Relaxed point defects in GdPt (Pnma)

Each is one defect in a periodic cell, named by the atoms that it adds and removes. Nearby atoms may have rearranged, and its site needn't be the most stable one. Unless it was free, the lattice is the bulk crystal's, which may come from another functional.

One interstitial H atom (Gd8HPt8, net moment 58.3 μB), relaxed in r2SCAN with the lattice free:
17
Lattice="-0.0118 0.0084 -11.2825 -0.0218 -4.485 -16.9204 -7.2197 0.0062 -16.9312" pbc="T T T"
Pt -6.939 -3.322 -35.849
Gd -5.914 -3.361 -32.991
Pt -6.914 -3.364 -30.153
Pt -3.302 -3.368 -29.077
Gd -5.911 -3.359 -27.428
Gd -2.308 -3.375 -26.176
Gd -4.936 -1.12 -24.586
Pt -3.311 -3.383 -23.43
Pt -3.94 -1.127 -21.693
Gd -2.313 -3.388 -20.54
Gd -4.897 -1.15 -18.956
H -6.572 -0.087 -17.835
Gd -1.332 -1.113 -17.717
Pt -3.924 -1.134 -16.036
Pt -0.338 -1.132 -14.996
Gd -1.362 -1.157 -12.051
Pt -0.334 -1.174 -9.287
